Relaxed point defects in HgBe7Te8 (C2)

Each is one defect in a periodic cell, named by the atoms that it adds and removes. Nearby atoms may have rearranged, and its site needn't be the most stable one. Unless it was free, the lattice is the bulk crystal's, which may come from another functional.

One interstitial H atom (Be21HHg3Te24, charge +1), loosely relaxed in HSE06:
49
Lattice="6.4336 8.6611 -0.0043 6.4336 -8.6611 -0.0043 5.1543 0 -10.3306" pbc="T T T"
Hg 11.588 -2.815 -10.332
Hg 11.608 2.948 -10.328
Hg 17.435 -0.382 -10.144
Te 9.455 -1.192 -9.619
Te 15.836 1.741 -9.6
Te 9.483 4.591 -9.615
Be 7.77 -2.852 -8.994
Be 14.137 0.057 -8.961
Be 7.775 3.006 -8.901
Te 12.258 -4.421 -8.173
Te 12.239 1.342 -8.17
Te 5.855 -1.607 -8.097
Be 10.248 0.047 -7.674
Be 10.275 -5.726 -7.646
Be 10.25 5.79 -7.622
Te 8.363 -4.298 -7.065
Te 14.791 -1.411 -7.061
Te 8.357 1.481 -7.056
Be 12.887 -2.865 -6.388
Be 6.455 0.039 -6.368
Be 12.884 2.904 -6.4
Te 10.918 -1.441 -5.844
Te 4.489 1.441 -5.827
Te 10.919 4.308 -5.811
Be 9.017 -8.635 -5.175
Be 9.009 -2.847 -5.187
Be 9.011 2.909 -5.16
Te 7.107 -1.442 -4.502
Te 13.535 1.435 -4.521
Te 7.105 4.329 -4.506
Be 11.559 0.037 -3.974
Be 5.149 2.903 -3.953
Be 5.147 -2.87 -3.95
Te 9.662 -4.302 -3.303
Te 3.238 -1.413 -3.285
Te 9.664 1.47 -3.281
Be 7.741 -5.692 -2.744
Be 7.78 0.036 -2.67
Be 7.796 5.8 -2.674
Te 5.767 -4.424 -2.16
Te 12.183 -1.593 -2.235
Te 5.791 1.349 -2.169
Be 10.249 -2.85 -1.386
Be 3.923 0.011 -1.394
Be 10.283 2.947 -1.398
Te 2.3 1.823 -0.777
Te 8.561 -1.199 -0.721
Te 8.571 4.569 -0.732
H 1.024 0.828 -0.321

One interstitial H atom (Be21HHg3Te24, atomic moments summing to 0.6 μB), relaxed in HSE06:
49
Lattice="6.4336 8.6611 -0.0043 6.4336 -8.6611 -0.0043 5.1543 0 -10.3306" pbc="T T T"
Hg 11.618 -2.888 -10.327
Te 9.463 -1.273 -9.629
Te 15.915 1.621 -9.626
Te 9.51 4.518 -9.477
Be 7.737 -2.909 -9.032
Be 7.762 2.889 -8.954
Be 14.167 0.053 -8.919
Te 12.266 -4.51 -8.173
Te 5.845 -1.627 -8.183
Te 12.235 1.301 -8.166
Be 10.267 -5.81 -7.689
Be 10.258 -0.035 -7.68
Be 10.292 5.757 -7.585
Te 8.331 -4.385 -7.146
Te 14.793 -1.476 -7.051
Te 8.371 1.402 -7.058
Be 12.891 -2.949 -6.4
Be 6.488 -0.093 -6.408
Be 12.873 2.832 -6.39
Te 10.912 -1.539 -5.856
Te 4.512 1.304 -5.893
Te 10.944 4.267 -5.779
Be 8.98 -2.938 -5.287
Be 9.024 2.844 -5.166
Be 9.013 8.601 -5.168
Te 7.122 -1.53 -4.49
Te 13.49 1.308 -4.533
Te 7.104 4.249 -4.516
Be 11.54 -0.099 -3.952
Be 5.189 2.741 -4.037
Be 5.154 -2.941 -3.91
Te 9.577 -4.646 -3.683
Te 3.231 -1.485 -3.269
Te 9.671 1.402 -3.279
Be 7.726 -5.881 -2.724
Be 7.789 -0.025 -2.653
Be 7.759 5.739 -2.674
Te 5.772 1.266 -2.177
Te 5.797 -4.508 -2.147
Te 12.206 -1.611 -2.145
H 9.79 -3.622 -1.937
Be 3.853 -0.012 -1.366
Be 10.3 2.871 -1.372
Be 10.347 -2.68 -1.012
Te 8.568 4.49 -0.757
Te 2.175 1.66 -0.734
Te 8.538 -1.167 -0.624
Hg 0.053 0.025 -0.007
Hg 6.423 2.896 -0.026

One interstitial H atom (Be21HHg3Te24, charge -1), loosely relaxed in HSE06:
49
Lattice="6.4336 8.6611 -0.0043 6.4336 -8.6611 -0.0043 5.1543 0 -10.3306" pbc="T T T"
Hg 11.6 -2.922 -10.299
Te 9.454 -1.225 -9.673
Te 15.856 1.663 -9.665
Te 9.408 4.536 -9.636
Be 7.743 -2.838 -8.977
Be 14.159 0.034 -9.039
Be 7.655 2.903 -9.017
Te 12.259 -4.484 -8.161
Te 5.811 -1.57 -8.2
Te 12.23 1.303 -8.217
Be 10.274 -5.758 -7.746
Be 10.202 0.053 -7.743
Be 10.244 5.781 -7.704
Te 8.334 -4.343 -7.092
Te 14.852 -1.359 -7.122
Te 8.331 1.474 -7.096
Be 6.457 -0.008 -6.421
Be 12.856 2.866 -6.442
Te 10.748 -1.485 -5.96
Te 4.533 1.453 -5.869
Te 10.895 4.3 -5.86
Be 13.025 -2.34 -5.791
Be 8.934 -2.911 -5.189
Be 2.66 0.057 -5.221
Be 8.973 2.889 -5.149
H 13.387 -1.464 -4.69
Te 13.59 1.426 -4.579
Te 7.062 -1.463 -4.519
Te 7.087 4.314 -4.469
Be 12.276 -0.635 -4.301
Be 5.111 -2.899 -3.963
Be 5.127 2.899 -3.966
Te 9.626 -4.323 -3.305
Te 3.203 -1.448 -3.302
Te 9.607 1.49 -3.287
Be 7.727 -5.767 -2.7
Be 7.754 0.077 -2.7
Be 7.773 5.727 -2.596
Te 5.731 -4.464 -2.189
Te 5.719 1.323 -2.184
Te 12.209 -1.656 -2.119
Be 10.232 -2.863 -1.382
Be 3.815 0.018 -1.411
Be 10.219 2.905 -1.422
Te 8.519 -1.226 -0.766
Te 2.101 1.639 -0.772
Te 8.566 4.534 -0.674
Hg 12.828 0.06 -0.032
Hg 6.395 2.937 -0.036
